Relaxed structures: amorphous SiO2/HfO2 with an oxide layer of 50% Ti and 50% Y

Each slab has the added oxide between SiO2 below and HfO2 above. Learned potentials melted, quenched and relaxed it. DFT then relaxed only its middle, for up to 12 steps.

A slab (Hf24O110Si24Ti4Y4), relaxed in r2SCAN:
166
Lattice="10.5 0 0 0 10.5 0 0 0 29" pbc="T T F"
O 7.251 0.693 5.227
O 4.544 0.043 5.311
O 0.292 7.362 5.258
O 9.718 9.804 5.343
O 1.915 9.595 5.383
O 3.735 7.748 5.452
O 5.562 2.706 5.701
O 0.119 4.393 5.676
Si 0.486 8.895 5.828
Si 3.477 9.357 5.833
Si 5.759 1.071 5.864
Si 8.717 0.44 5.959
O 9.642 1.796 5.958
O 4.323 5.068 5.958
Si 0.344 5.976 6.155
Si 3.5 6.407 6.415
Si 5.507 4.121 6.573
O 1.92 6.02 6.632
Si 10.071 3.192 6.67
O 6.832 5.11 6.705
O 9.479 6.137 7.084
O 8.721 3.647 7.435
O 8.28 10.356 7.431
O 5.866 0.78 7.461
O 0.529 8.757 7.462
O 3.595 9.379 7.462
Si 8.234 5.179 7.572
O 4.152 6.838 7.841
O 6.113 8.684 7.847
O 0.654 3.058 7.886
O 5.189 3.599 8.081
Si 6.819 10.139 8.114
Si 4.563 8.34 8.266
O 0.574 0.648 8.458
O 2.935 2.345 8.764
Si 0.458 9.596 8.834
Si 1.339 2.057 8.9
O 7.934 5.74 9.041
Si 4.302 3.045 9.332
O 6.759 10.19 9.741
O 4.24 8.537 9.803
O 1.625 8.917 9.777
O 9.65 9.535 9.798
O 4.953 1.903 10.287
O 9.118 3.865 10.344
O 0.927 2.468 10.39
O 4.18 4.226 10.463
Si 8.181 5.175 10.538
Si 2.973 9.099 10.612
O 3.133 0.157 10.919
O 6.708 4.769 11.038
O 9.214 1.378 11.232
Si 10.041 2.819 11.154
Si 6.554 9.726 11.297
Si 9.437 10.247 11.252
O 8.841 6.239 11.546
Si 4.291 1.124 11.553
Si 5.237 4.648 11.643
O 5.911 8.277 11.663
O 8.043 9.732 11.896
O 5.566 0.261 12.082
O 3.175 8.304 12.067
O 4.63 6.047 12.161
O 0.135 9.977 12.266
Si 4.695 7.608 12.504
O 10.305 3.264 12.642
O 3.483 1.873 12.733
O 5.478 3.662 12.926
Ti 9.03 6.657 13.343
Y 1.47 9.18 13.72
Y 9.73 1.662 13.899
O 7.815 7.868 13.871
O 0.208 7.227 13.954
O 4.825 7.757 14.087
Si 5.94 3.141 14.394
O 8.608 5.325 14.422
O 1.256 0.839 14.494
Ti 3.089 1.456 14.511
O 3.48 10.163 14.525
O 7.5 2.681 14.674
O 9.146 10.278 14.908
O 4.964 2.035 14.992
O 5.957 4.492 15.412
O 1.471 5.012 15.492
Hf 7.867 8.928 15.506
O 10.05 2.941 15.651
Hf 4.521 8.975 15.708
O 1.414 8.61 15.877
O 6.16 10.04 15.908
Hf 8.244 4.189 16.04
Hf 0.493 6.811 16.001
O 2.732 2.402 16.128
Ti 5.1 6.004 16.172
O 3.606 6.974 16.219
Si 0.567 4.007 16.345
O 9.307 7.898 16.392
O 6.221 7.425 16.494
Y 0.001 10.109 16.666
O 9.901 5.116 16.815
Y 6.574 1.309 17.47
O 8.276 10.371 17.505
O 3.836 9.166 17.554
O 8.179 2.883 17.722
O 7.518 5.314 17.695
O 1.089 3.47 17.803
O 1.474 0.696 17.923
Ti 2.758 2.002 17.864
O 4.78 5.566 17.945
O 4.422 1.151 18.009
O 1.476 6.353 18.012
Hf 3.26 7.278 18.392
Hf 6.696 6.998 18.561
O 10.373 9.106 18.634
O 3.041 3.369 19.235
Hf 8.011 4.173 19.295
Hf 1.302 4.804 19.324
O 5.129 7.96 19.262
O 6.215 3.087 19.383
O 8.106 7.938 19.357
Hf 8.505 9.827 19.416
Hf 4.48 9.972 19.395
O 6.478 0.127 19.587
Hf 1.221 10.096 19.641
Hf 4.729 4.321 19.65
O 2.628 8.644 19.672
O 9.876 4.994 19.818
O 6.502 5.604 20.045
O 3.053 5.829 20.017
O 9.942 0.618 20.131
O 2.98 0.668 20.106
O 1.196 4.542 21.693
O 4.696 4.54 21.691
O 8.193 4.543 21.694
O 1.197 9.793 21.69
O 4.694 9.789 21.691
O 8.193 9.792 21.688
O 1.196 1.819 21.886
O 4.695 1.816 21.886
O 8.194 1.818 21.885
O 1.194 7.067 21.884
O 4.695 7.065 21.885
O 8.194 7.067 21.885
Hf 2.944 0.702 22.177
Hf 6.444 0.702 22.176
Hf 9.945 0.705 22.172
Hf 2.943 5.951 22.174
Hf 6.444 5.951 22.176
Hf 9.944 5.953 22.177
Hf 1.196 3.288 23.276
Hf 4.696 3.287 23.274
Hf 8.195 3.287 23.276
Hf 1.196 8.538 23.273
Hf 4.695 8.535 23.275
Hf 8.195 8.538 23.272
O 2.946 4.579 23.647
O 6.442 4.578 23.648
O 9.945 4.581 23.649
O 2.944 9.828 23.648
O 6.445 9.829 23.647
O 9.944 9.831 23.642
O 2.945 2.138 23.703
O 6.446 2.138 23.702
O 9.945 2.139 23.701
O 2.944 7.387 23.699
O 6.445 7.387 23.701
O 9.945 7.39 23.7

A slab (Hf24O110Si24Ti4Y4), relaxed in r2SCAN:
166
Lattice="10.5 0 0 0 10.5 0 0 0 29" pbc="T T F"
O 6.674 5.241 5.216
O 9.338 4.465 5.356
O 8.583 6.984 5.445
O 5.724 2.921 5.46
O 5.652 0.36 5.589
O 0.932 2.723 5.732
O 3.814 4.537 5.671
O 0.122 8.522 5.687
O 7.84 9.416 5.684
Si 8.158 5.497 5.845
O 5.369 8.294 5.836
O 1.144 0.239 5.93
Si 5.435 4.437 5.915
O 3.397 1.702 6.023
O 3.029 6.829 6.052
Si 9.041 8.372 6.101
Si 5.002 1.686 6.206
Si 6.322 9.556 6.25
Si 0.051 3.935 6.31
Si 1.845 1.586 6.433
O 1.177 5.092 6.532
Si 1.333 9.261 6.534
Si 2.759 5.348 6.633
O 2.973 9.179 6.577
Si 4.019 7.942 6.668
O 5.596 4.886 7.477
O 8.157 5.403 7.473
O 9.838 3.473 7.705
O 8.956 8.503 7.723
O 5.412 1.902 7.751
O 6.14 9.698 7.867
O 1.737 1.59 8.052
O 4.577 7.365 8.104
O 0.969 8.95 8.091
O 3.217 5.222 8.216
Si 8.679 4.283 8.523
Si 4.744 5.787 8.53
Si 9.995 9.21 8.736
O 9.903 0.354 8.785
O 7.448 3.324 8.981
Si 6.084 2.405 9.146
Si 0.772 1.208 9.315
Si 6.143 9.915 9.44
O 6.431 0.968 9.855
O 9.096 4.997 9.878
O 4.684 9.356 9.903
O 5.438 5.755 9.952
O 7.347 9.07 10.114
O 0.367 2.536 10.19
O 4.947 3.061 10.153
O 9.861 8.627 10.237
O 1.773 0.388 10.367
O 2.447 3.907 11.147
Si 8.625 9.277 11.067
O 8.928 0.372 11.215
Si 4.335 8.523 11.251
Si 3.945 3.263 11.433
Si 0.922 3.432 11.439
Si 8.953 4.75 11.484
O 3.551 7.157 11.515
Si 2.577 0.431 11.78
O 0.063 4.742 11.828
O 8.365 3.261 11.913
O 3.512 1.755 11.958
Y 5.937 6.114 11.957
O 5.762 8.353 12.013
O 3.611 9.72 12.145
O 8.018 5.83 12.158
Ti 8.222 1.496 12.408
O 4.543 4.294 12.554
O 8.541 8.678 12.572
O 0.773 2.573 12.821
O 1.505 0.151 12.971
O 6.777 0.746 12.95
Y 3.065 6.091 13.465
O 9.545 0.756 13.778
Si 0.644 1.263 13.751
Y 5.39 9.601 13.778
O 4.805 7.318 14.161
Ti 8.849 9.449 14.174
O 1.504 6.643 14.698
O 9.835 8.417 15.116
O 7.282 9.554 15.14
O 1.099 1.461 15.24
O 4.46 1.315 15.302
O 9.623 4.964 15.559
O 3.923 5.473 15.587
O 7.62 1.806 15.695
O 4.304 9.215 15.692
Hf 0.024 6.697 15.937
Y 4.743 3.53 16.045
Ti 4.527 7.127 16.096
O 6.827 4.577 16.244
Hf 8.527 3.488 16.281
Si 4.27 0.17 16.398
Ti 7.323 0.281 16.606
O 2.661 3.219 17.063
Hf 1.312 1.73 17.217
O 10.107 2.771 17.325
O 5.926 6.941 17.268
O 5.601 0.271 17.389
O 3.077 0.245 17.488
O 0.954 7.422 17.585
O 9.035 6.776 17.657
O 3.567 7.538 17.686
O 8.532 10.483 17.755
O 0.668 10.417 17.909
Hf 7.401 5.706 17.971
O 4.859 3.773 18.129
O 8.007 3.739 18.284
Hf 2.108 8.937 18.316
Hf 2.747 3.813 19.009
O 0.916 5.043 19.097
O 1.262 2.43 19.206
Hf 9.948 3.556 19.332
Hf 10.263 6.97 19.345
Hf 4.886 7.17 19.324
O 6.034 8.816 19.415
Hf 9.817 10.348 19.418
Hf 5.174 0.053 19.495
O 6.481 1.535 19.64
O 6.25 5.588 19.579
Hf 5.858 3.364 19.727
O 0.87 8.727 19.796
O 3.556 8.987 19.827
O 9.168 1.756 19.94
O 3.892 2.128 19.871
O 8.963 5.41 19.904
O 3.588 5.461 19.897
O 8.891 8.681 19.888
O 4.884 0.1 21.53
O 10.135 0.108 21.534
O 4.878 3.603 21.525
O 10.129 3.617 21.531
O 4.885 7.098 21.533
O 10.137 7.122 21.542
O 2.354 0.106 21.727
O 7.604 0.107 21.73
O 2.349 3.606 21.718
O 7.601 3.612 21.725
O 2.355 7.109 21.73
O 7.607 7.111 21.737
Hf 3.465 1.857 22.007
Hf 8.714 1.861 22.011
Hf 3.469 5.355 22.008
Hf 8.719 5.361 22.021
Hf 3.47 8.857 22.013
Hf 8.723 8.861 22.025
Hf 0.881 0.11 23.119
Hf 6.13 0.104 23.118
Hf 0.881 3.61 23.114
Hf 6.127 3.605 23.113
Hf 0.887 7.111 23.125
Hf 6.132 7.104 23.121
O 2.025 1.86 23.537
O 4.83 1.856 23.484
O 7.272 1.857 23.536
O 10.081 1.868 23.485
O 4.834 5.349 23.487
O 2.031 5.355 23.536
O 7.277 5.354 23.546
O 10.088 5.365 23.495
O 2.03 8.861 23.542
O 4.835 8.853 23.491
O 7.276 8.857 23.548
O 10.086 8.869 23.506

A slab (Hf24O110Si24Ti4Y4), relaxed in r2SCAN:
166
Lattice="10.5 0 0 0 10.5 0 0 0 29" pbc="T T F"
O 9.456 5.36 5.274
O 6.75 5.894 5.295
O 4.896 7.964 5.269
O 4.37 0.25 5.57
O 0.571 7.324 5.57
O 1.628 4.806 5.656
O 4.18 5.397 5.727
O 2.514 9.02 5.671
Si 5.356 6.507 5.888
O 6.089 2.103 6.036
O 3.513 2.834 6.015
Si 0.357 5.767 6.009
Si 4.083 9.208 5.994
O 0.042 10.028 6.024
Si 8.049 5.33 6.1
Si 1.043 8.726 6.23
Si 3.06 4.377 6.328
Si 4.574 1.642 6.388
O 7.927 3.803 6.609
O 8.487 1.21 6.805
Si 7.349 2.369 7.017
Si 9.803 0.37 7.228
O 8.207 6.273 7.421
O 5.62 6.753 7.471
O 0.142 5.611 7.63
O 4.476 9.098 7.574
O 1.114 8.47 7.822
O 0.369 1.413 7.932
O 4.504 1.344 7.992
O 2.906 4.525 7.952
Si 4.758 7.742 8.408
O 9.441 9.755 8.356
Si 9.351 6.058 8.535
O 6.78 2.412 8.553
O 3.315 7.041 8.575
Si 0.017 8.71 8.98
Si 5.449 1.743 9.24
Si 3.112 5.577 9.164
O 9.646 7.396 9.348
Si 0.447 1.891 9.469
O 1.272 3.259 9.497
O 8.991 4.852 9.507
O 5.318 7.84 9.932
O 9.463 2.284 10.049
O 4.42 5.412 10.144
O 5.63 0.448 10.191
O 4.736 2.859 10.171
O 1.884 5.548 10.23
O 0.827 9.015 10.328
O 1.244 0.97 10.505
Si 9.188 3.768 10.651
Si 1.519 4.106 10.844
Si 4.976 6.655 11.038
O 3.309 9.852 11.015
Si 1.711 10.071 11.17
Si 4.761 10.474 11.516
O 0.053 4.139 11.603
Si 4.204 2.895 11.698
O 8.031 3.881 11.706
O 2.663 3.45 11.757
O 6.347 6.303 11.804
O 3.934 7.034 12.236
O 4.312 1.382 12.282
O 5.63 9.497 12.413
O 5.011 3.888 12.69
O 1.342 7.153 12.743
O 1.286 10.065 12.723
O 9.003 8.285 12.83
Ti 6.861 4.73 12.962
Y 6.94 8.007 13.217
Si 2.83 7.153 13.425
O 8.222 5.821 13.655
Ti 10.293 7.461 13.679
O 7.331 3.164 13.907
Y 9.608 3.988 13.884
O 2.957 8.618 14.177
Si 1.671 9.656 14.259
O 1.254 3.429 14.454
O 2.948 5.926 14.523
O 5.977 5.562 14.58
O 0.003 5.894 14.747
Y 4.549 4.062 14.891
O 0.44 8.734 14.879
O 9.692 1.88 15.027
O 1.852 0.523 15.082
O 7.04 7.943 15.449
O 6.84 0.457 15.573
Ti 0.888 2.059 15.606
Hf 7.697 2.254 15.669
O 8.525 4.247 15.873
Hf 1.482 5.16 15.87
Hf 7.525 5.913 15.966
O 6.036 3.24 16.312
O 3.011 3.842 16.408
O 0.316 3.65 16.736
Hf 6.711 9.445 16.711
O 4.631 9.63 17.196
O 8.738 9.667 17.288
O 1.094 6.371 17.441
O 8.762 6.879 17.442
O 1.446 1.627 17.604
O 6.585 5.494 17.687
O 1.849 8.888 17.689
O 8.22 2.094 17.772
O 4.209 7.202 17.758
Hf 10.209 8.262 17.823
O 4.883 1.701 17.935
Si 3.505 8.658 17.909
Hf 3.17 2.767 18.13
Hf 6.353 3.206 18.378
Ti 0.018 3.107 18.476
O 4.492 4.153 18.789
O 6.728 9.864 18.808
Hf 8.468 0.441 19.104
O 1.687 3.869 19.057
O 9.799 4.579 19.185
Hf 4.982 6.041 19.248
Y 1.532 0.089 19.325
Hf 8.167 5.901 19.277
O 10.077 9.631 19.312
Hf 5.015 0.317 19.356
Hf 1.268 5.797 19.383
O 3.536 9.381 19.424
O 10.124 1.729 19.713
O 10.159 7.085 19.687
O 3.186 1.582 19.831
O 6.649 1.683 19.835
O 6.932 4.431 19.814
O 6.632 7.128 19.841
O 3.052 6.6 19.867
O 1.391 0.544 21.471
O 4.901 0.544 21.472
O 8.392 0.542 21.475
O 1.391 5.794 21.471
O 4.898 5.795 21.473
O 8.392 5.791 21.474
O 1.39 3.067 21.663
O 4.893 3.069 21.665
O 8.39 3.067 21.671
O 1.393 8.319 21.663
O 4.895 8.319 21.666
O 8.393 8.318 21.669
Hf 3.143 1.955 21.954
Hf 6.642 1.952 21.96
Hf 10.14 1.952 21.957
Hf 3.143 7.205 21.954
Hf 6.644 7.202 21.958
Hf 10.142 7.203 21.956
Hf 1.392 4.539 23.052
Hf 4.893 4.538 23.055
Hf 8.391 4.538 23.058
Hf 1.394 9.789 23.053
Hf 4.896 9.789 23.055
Hf 8.394 9.787 23.058
O 3.144 0.581 23.423
O 6.643 0.579 23.433
O 10.143 0.58 23.43
O 3.141 5.831 23.424
O 6.642 5.829 23.432
O 10.141 5.83 23.429
O 3.14 3.391 23.479
O 6.639 3.388 23.485
O 10.143 3.39 23.482
O 3.143 8.641 23.48
O 6.644 8.637 23.484
O 10.146 8.64 23.481

A slab (Hf24O110Si24Ti4Y4), relaxed in r2SCAN:
166
Lattice="10.5 0 0 0 10.5 0 0 0 29" pbc="T T F"
O 3.771 7.743 5.205
O 9.585 5.311 5.309
O 9.465 2.635 5.432
O 9.933 0.17 5.483
O 1.26 6.575 5.482
O 5.697 9.625 5.486
O 1.648 9.165 5.583
O 7.476 1.032 5.846
Si 2.315 7.725 5.902
O 9.752 8.157 5.862
Si 10.224 6.617 6.047
O 6.062 6.858 5.976
Si 5.131 8.196 5.992
Si 9.016 1.282 6.2
O 4.958 1.707 6.183
Si 9.757 3.975 6.237
Si 0.182 9.459 6.199
Si 6.038 0.501 6.309
O 5.662 4.224 6.551
O 0.708 3.971 6.954
Si 4.71 3.021 7.121
O 3.136 3.356 7.149
Si 5.891 5.716 7.151
O 8.655 4.036 7.426
O 2.402 7.455 7.512
O 9.818 6.382 7.618
O 4.741 8.423 7.563
O 9.345 1.273 7.82
O 0.458 9.829 7.775
O 6.136 0.165 7.868
Si 1.774 3.389 8.019
O 4.539 5.926 8.042
O 7.151 5.95 8.139
Si 8.667 5.42 8.259
Si 3.788 7.325 8.319
O 1.317 1.88 8.45
Si 0.189 0.711 8.609
O 5.104 2.772 8.665
Si 5.838 10.484 9.437
O 1.928 4.191 9.456
O 9.22 5.286 9.727
O 3.684 7.665 9.852
O 4.268 10.239 9.99
Si 5.712 2.677 10.148
O 0.075 0.483 10.192
O 6.509 1.248 10.172
O 6.238 9.02 10.197
O 6.591 4.002 10.4
Si 4.592 8.736 10.597
Si 1.86 4.611 11.045
O 4.56 2.489 11.244
Si 9.602 5.807 11.188
O 10.101 7.326 11.458
O 0.263 4.72 11.587
O 2.454 5.973 11.564
O 8.474 10.431 11.633
Si 9.991 0.334 11.704
Si 6.997 4.675 11.845
O 8.139 5.829 11.885
O 4.673 8.173 12.099
O 2.487 3.561 12.206
O 5.624 5.44 12.285
O 7.785 3.427 12.514
O 0.316 9.645 12.536
Si 3.653 2.429 12.575
Y 6.951 9.359 12.571
O 10.248 1.639 12.689
Si 10.132 8.18 12.861
O 2.908 1.113 13.026
Si 5.022 6.767 13.056
Ti 9.157 2.879 13.632
O 8.693 8.349 13.583
O 6.085 0.412 13.697
Y 1.889 5.586 13.73
O 6.325 7.506 13.66
O 4.759 2.783 13.847
O 0.552 7.343 13.909
O 3.868 6.337 14.046
O 10.031 4.296 14.2
Y 1.395 0.792 14.532
Si 5.959 1.751 14.509
O 7.475 2.443 14.712
O 7.596 5.302 14.869
Ti 7.578 7.041 15.024
O 1.924 3.792 15.099
O 10.072 2.136 15.41
O 1.126 9.412 15.529
Ti 0.52 7.824 15.85
Ti 0.342 3.659 16.023
O 5.499 1.75 16.07
Y 3.845 3.401 16.106
O 2.576 1.361 16.223
O 1.452 6.263 16.24
O 6.338 7.289 16.242
O 9.186 7.421 16.158
Hf 7.606 3.777 16.277
O 5.929 4.49 16.858
O 9.296 4.648 16.951
O 3.636 5.126 17.555
O 7.688 2.262 17.67
O 1.013 3.03 17.703
Hf 5.465 6.286 17.817
O 0.503 7.919 17.911
Hf 9.355 6.52 18.017
O 0.344 0.346 18.131
O 4.004 2.548 18.077
O 3.844 7.588 18.057
Hf 2.366 1.156 18.202
Hf 5.794 1.363 18.18
Hf 2.172 6.322 18.316
O 4.307 10.49 18.371
O 7.473 6.967 18.463
O 7.2 10.361 18.52
Hf 9.062 1.074 18.645
O 0.277 5.481 18.913
O 5.502 5.294 19.54
Hf 0.744 3.688 19.646
Hf 4.21 3.877 19.633
Hf 7.591 8.697 19.633
Hf 3.867 8.913 19.568
Hf 0.487 9.143 19.594
O 2.219 10.149 19.653
O 2.452 4.903 19.799
O 9.569 2.439 19.938
O 9.382 7.603 19.949
O 5.654 2.25 19.967
O 2.244 2.322 19.995
O 2.176 7.654 20.006
O 5.712 8.131 20.013
O 9.208 10.087 19.974
O 0.529 3.567 21.697
O 4.035 3.567 21.69
O 7.534 3.568 21.693
O 0.534 8.818 21.707
O 4.036 8.819 21.707
O 7.538 8.821 21.708
O 0.534 1.041 21.894
O 4.034 1.039 21.893
O 7.534 1.04 21.901
O 0.536 6.292 21.894
O 4.035 6.293 21.89
O 7.535 6.295 21.895
Hf 2.284 2.157 22.177
Hf 5.784 2.155 22.178
Hf 9.283 2.158 22.182
Hf 2.286 7.409 22.188
Hf 5.785 7.41 22.187
Hf 9.285 7.411 22.189
Hf 0.534 4.821 23.281
Hf 4.034 4.82 23.275
Hf 7.532 4.819 23.279
Hf 0.534 10.075 23.289
Hf 4.034 10.074 23.29
Hf 7.534 10.072 23.293
O 2.285 3.528 23.646
O 5.783 3.526 23.648
O 2.284 0.724 23.711
O 5.781 0.721 23.714
O 9.285 0.723 23.715
O 9.28 3.528 23.654
O 2.286 5.968 23.708
O 5.782 5.967 23.708
O 9.284 5.968 23.709
O 2.284 8.78 23.661
O 5.786 8.778 23.663
O 9.287 8.78 23.664

A slab (Hf24O110Si24Ti4Y4), relaxed in r2SCAN:
166
Lattice="10.5 0 0 0 10.5 0 0 0 29" pbc="T T F"
O 0.125 0.099 5.197
O 0.422 7.996 5.255
O 2.744 9.601 5.404
O 8.546 9.056 5.501
O 8.246 1.367 5.622
Si 1.164 9.407 5.663
O 7.656 3.997 5.806
O 8.871 6.288 5.764
Si 9.131 0.048 5.904
Si 9.46 7.758 5.985
O 6.388 6.367 6.341
O 4.395 0.877 6.354
O 4.925 8.612 6.419
Si 7.702 5.45 6.54
Si 7.792 2.586 6.611
Si 3.871 9.848 6.589
O 3.899 6.18 7.061
Si 5.206 7.167 7.102
O 3.931 3.467 7.165
O 6.352 2.299 7.265
O 1.158 9.436 7.275
Si 4.771 2.083 7.397
O 9.299 10.493 7.534
O 9.624 7.905 7.62
O 8.867 2.793 7.822
Si 3.706 4.853 7.997
O 7.91 5.144 8.146
Si 10.282 9.322 8.081
O 3.472 9.816 8.177
O 2.251 5.004 8.696
O 5.641 7.363 8.667
O 4.45 1.598 8.91
Si 8.786 3.986 8.933
O 4.825 4.971 9.222
O 1.118 2.251 9.278
O 10.263 4.475 9.355
Si 3.877 0.191 9.462
Si 1.267 3.905 9.533
O 0.216 9.978 9.523
Si 5.211 6.426 9.901
Si 1.012 0.806 10.101
O 7.858 3.505 10.161
O 5.032 10.025 10.336
O 2.56 0.383 10.383
O 3.809 7.071 10.383
O 7.193 1.046 10.958
O 1.207 7.057 11.014
O 1.761 3.971 11.069
O 6.36 6.466 11.055
O 7.27 8.974 11.15
Si 6.29 10.248 11.319
Si 7.417 2.599 11.433
O 8.977 7.061 11.353
O 0.311 1.017 11.557
Si 2.757 7.11 11.589
Si 7.44 7.481 11.785
Si 10.432 7.436 11.948
O 6.03 2.991 12.187
O 0.008 8.986 12.394
O 8.637 2.769 12.483
Si 2.486 4.278 12.459
O 3.091 5.752 12.469
O 2.943 8.357 12.526
Si 0.183 0.023 12.838
O 5.696 10.261 12.835
O 3.377 3.087 13.046
O 0.139 6.552 13.291
O 7.274 7.618 13.39
O 1.365 4.195 13.691
O 1.514 0.297 13.776
O 9.358 0.294 13.79
Y 3.638 9.829 13.797
Ti 5.393 2.559 13.881
Si 0.329 5.33 14.267
Hf 8.847 2.337 14.363
Y 7.194 9.603 14.444
O 6.942 1.578 14.466
O 9.488 4.438 14.526
O 3.938 1.382 14.56
Ti 2.228 2.266 14.554
O 5.562 4.072 14.765
O 0.251 1.99 15.172
O 5.163 8.538 15.273
O 0.69 5.882 15.744
Y 5.899 5.945 15.696
O 2.685 9.26 15.789
Y 0.078 0.003 16.064
O 2.542 2.886 16.129
O 8.48 9.72 16.191
O 8.39 3.09 16.301
O 3.624 6.669 16.295
Si 3.882 8.292 16.278
O 8.17 6.012 16.358
Ti 9.405 4.693 16.465
Hf 1.976 5.965 17.486
O 0.529 4.355 17.582
O 5.997 5.223 17.701
O 1.377 0.662 17.831
O 4.151 8.672 17.842
O 6.708 0.881 17.92
O 9.315 0.929 17.925
O 6.652 8.006 17.916
O 1.621 8.057 17.998
O 3.804 0.917 18.111
O 3.273 4.524 18.101
Hf 7.904 2.489 18.212
Hf 2.598 2.563 18.179
O 9.23 7.951 18.174
Hf 7.889 9.661 18.228
O 8.675 4.487 18.327
Hf 7.761 6.382 18.465
Ti 2.594 9.742 18.499
O 6.288 2.924 19.352
Hf 4.972 4.695 19.409
O 1.101 6.053 19.37
Hf 5.286 1.039 19.472
Hf 5.237 8.025 19.536
Hf 0.03 0.904 19.557
O 1.111 2.702 19.551
Hf 10.347 4.424 19.55
Hf 0.147 7.902 19.551
O 1.214 9.71 19.84
O 6.361 9.755 19.753
O 9.091 2.597 19.944
O 3.855 2.772 19.904
O 6.402 6.305 19.927
O 3.881 6.4 19.913
O 9.183 6.243 20.04
O 3.787 9.719 19.997
O 9.127 9.811 19.953
O 5.014 1.008 21.628
O 10.267 1.01 21.64
O 5.015 4.515 21.634
O 10.266 4.512 21.641
O 5.014 8.008 21.63
O 10.267 8.007 21.64
O 2.488 1.008 21.826
O 7.739 1.009 21.83
O 2.485 4.512 21.821
O 7.74 4.51 21.831
O 2.484 8.006 21.827
O 7.739 8.01 21.833
Hf 3.604 2.761 22.108
Hf 8.857 2.759 22.121
Hf 3.605 6.259 22.113
Hf 8.857 6.261 22.124
Hf 3.602 9.757 22.11
Hf 8.855 9.76 22.122
Hf 1.022 1.008 23.221
Hf 6.265 1.008 23.215
Hf 1.023 4.509 23.222
Hf 6.269 4.51 23.218
Hf 1.02 8.007 23.225
Hf 6.264 8.009 23.219
O 2.169 2.762 23.638
O 4.972 2.76 23.582
O 7.413 2.759 23.642
O 10.226 2.759 23.595
O 2.169 6.255 23.645
O 4.971 6.268 23.592
O 7.412 6.258 23.646
O 10.224 6.265 23.601
O 2.17 9.756 23.643
O 4.971 9.761 23.583
O 7.413 9.76 23.646
O 10.228 9.761 23.594
